Relaxed structures: Fm-3m Ag(100) on I4/m Ba2CaWO6(001)

4 cells of Ag(100) on 1 of Ba2CaWO6(001), with [01-1] along [100]; the film is strained by +2.6% and +2.6% in the plane and −3.6% along its normal. The learned potential PET-MAD placed the film on the substrate, for up to three pairs of terminations. DFT then relaxed up to 6 Å on each side of the interface, with the rest of the substrate held and the rest of the film rigid, and the same atoms of each slab alone.

The interface (Ag24Ba10Ca5O30W5), relaxed in r2SCAN+rVV10:
74
Lattice="5.9248 0 0 0 5.9248 0 0 0 44.8" pbc="T T F"
O 0.256 5.586 6.771
O 2.94 3.073 7.123
Ba 5.882 3.109 7.061
Ba 2.755 5.875 7.072
Ca 5.881 0.01 8.998
O 4.086 1.411 8.975
O 1.399 1.8 8.991
W 2.94 2.955 9.037
O 4.487 4.112 9.103
O 1.785 4.493 9.157
O 2.956 2.867 10.967
Ba 2.966 0.006 11.192
Ba 0.012 2.97 11.184
O 5.916 0.013 11.329
W 0 0 13.248
O 1.396 1.32 13.248
O 4.605 1.396 13.248
Ca 2.962 2.962 13.248
O 1.32 4.529 13.248
O 4.529 4.605 13.248
O 0 0 15.169
Ba 2.962 0 15.344
Ba 0 2.962 15.344
O 2.962 2.962 15.518
Ca 0 0 17.439
O 1.566 1.643 17.439
O 4.282 1.566 17.439
W 2.962 2.962 17.439
O 4.359 4.282 17.439
O 1.643 4.359 17.439
O 2.962 2.962 19.36
Ba 2.962 0 19.535
Ba 0 2.962 19.535
O 0 0 19.709
W -0.001 0.001 21.646
O 1.461 1.25 21.631
O 4.675 1.462 21.63
Ca 2.962 2.963 21.57
O 1.25 4.464 21.632
O 4.463 4.676 21.631
O 5.923 0.001 23.576
Ba 2.962 0.001 23.764
O 2.964 2.962 23.797
Ba 5.924 2.963 23.764
W 2.962 2.963 25.628
O 1.613 1.64 25.728
O 4.287 1.616 25.731
O 1.637 4.311 25.727
O 4.31 4.288 25.73
Ca -0.001 0.001 25.905
Ag 1.518 1.524 28.262
Ag 4.405 1.52 28.262
Ag 1.52 4.411 28.262
Ag 4.408 4.408 28.263
Ag 0.001 0.004 30.117
Ag 2.963 0.004 30.208
Ag 0.001 2.966 30.208
Ag 2.963 2.966 30.234
Ag 1.472 1.475 32.173
Ag 4.454 1.475 32.173
Ag 1.472 4.457 32.173
Ag 4.454 4.457 32.173
Ag 0.001 0.004 34.135
Ag 2.963 0.004 34.135
Ag 0.001 2.966 34.135
Ag 2.963 2.966 34.135
Ag 1.479 1.484 36.111
Ag 4.442 1.484 36.111
Ag 1.479 4.446 36.111
Ag 4.442 4.446 36.111
Ag 2.959 0.005 38.037
Ag 5.922 0.005 38.037
Ag 2.959 2.967 38.037
Ag 5.922 2.967 38.037

The strained slab of Fm-3m Ag(100) alone (Ag24), relaxed in r2SCAN+rVV10:
24
Lattice="5.9248 0 0 0 5.9248 0 0 0 23.04" pbc="T T F"
Ag 1.482 1.488 6.636
Ag 4.444 1.488 6.636
Ag 1.482 4.45 6.636
Ag 4.444 4.45 6.636
Ag 0.002 0.005 8.563
Ag 2.964 0.005 8.563
Ag 0.002 2.968 8.563
Ag 2.964 2.968 8.563
Ag 1.484 1.486 10.539
Ag 4.446 1.486 10.539
Ag 1.484 4.448 10.539
Ag 4.446 4.448 10.539
Ag 0.004 0.005 12.501
Ag 2.966 0.005 12.501
Ag 0.004 2.967 12.501
Ag 2.966 2.967 12.501
Ag 1.482 1.485 14.477
Ag 4.445 1.485 14.477
Ag 1.482 4.447 14.477
Ag 4.445 4.447 14.477
Ag 0 0.006 16.404
Ag 2.962 0.006 16.404
Ag 0 2.968 16.404
Ag 2.962 2.968 16.404

The interface (Ag24Ba10Ca5O30W5), relaxed in r2SCAN+rVV10:
74
Lattice="5.9248 0 0 0 5.9248 0 0 0 44.8" pbc="T T F"
Ca 2.965 2.96 6.633
O 1.341 1.306 6.804
O 4.62 1.337 6.813
O 1.31 4.583 6.82
O 4.59 4.616 6.82
W 0.003 0 7.022
O 0.006 0.006 8.827
Ba 2.967 0 8.799
Ba 0.004 2.962 8.796
O 2.962 2.955 8.985
O 1.556 1.654 10.948
W 2.962 2.96 10.921
O 4.37 4.267 10.941
O 1.655 4.366 10.944
O 4.269 1.552 10.95
Ca 0 5.922 11.028
O 2.962 2.962 12.87
Ba 2.962 0 13.044
Ba 0 2.962 13.044
O 0 0 13.218
W 0 0 15.139
O 1.396 1.32 15.139
O 4.605 1.396 15.139
Ca 2.962 2.962 15.139
O 1.32 4.529 15.139
O 4.529 4.605 15.139
O 0 0 17.061
Ba 2.962 0 17.235
Ba 0 2.962 17.235
O 2.962 2.962 17.409
Ca 0 0 19.33
O 1.566 1.643 19.33
O 4.282 1.566 19.33
W 2.962 2.962 19.33
O 4.359 4.282 19.33
O 1.643 4.359 19.33
O 2.97 2.97 21.251
Ba 2.967 0.004 21.398
Ba 0.003 2.968 21.398
O 5.882 5.887 21.588
O 1.38 1.346 23.425
W 0.002 0.005 23.518
O 4.589 1.389 23.499
O 1.349 4.555 23.495
Ca 2.971 2.974 23.57
O 4.549 4.59 23.558
O 0.05 0.049 25.422
Ba 2.952 0.087 25.439
Ba 0.083 2.955 25.439
O 2.769 2.774 25.836
Ag 2.869 2.884 28.092
Ag 5.811 5.827 28.364
Ag 5.804 2.864 28.582
Ag 2.85 5.819 28.582
Ag 1.388 1.402 30.384
Ag 4.309 1.402 30.385
Ag 1.388 4.323 30.385
Ag 4.311 4.324 30.386
Ag 5.813 5.826 32.338
Ag 2.851 2.864 32.371
Ag 5.814 2.864 32.37
Ag 2.85 5.827 32.369
Ag 1.37 1.383 34.336
Ag 4.332 1.383 34.336
Ag 1.37 4.346 34.336
Ag 4.332 4.346 34.336
Ag 2.849 2.863 36.313
Ag 5.811 2.863 36.313
Ag 2.849 5.825 36.313
Ag 5.811 5.825 36.313
Ag 1.366 1.384 38.239
Ag 4.329 1.384 38.239
Ag 1.366 4.346 38.239
Ag 4.329 4.346 38.239
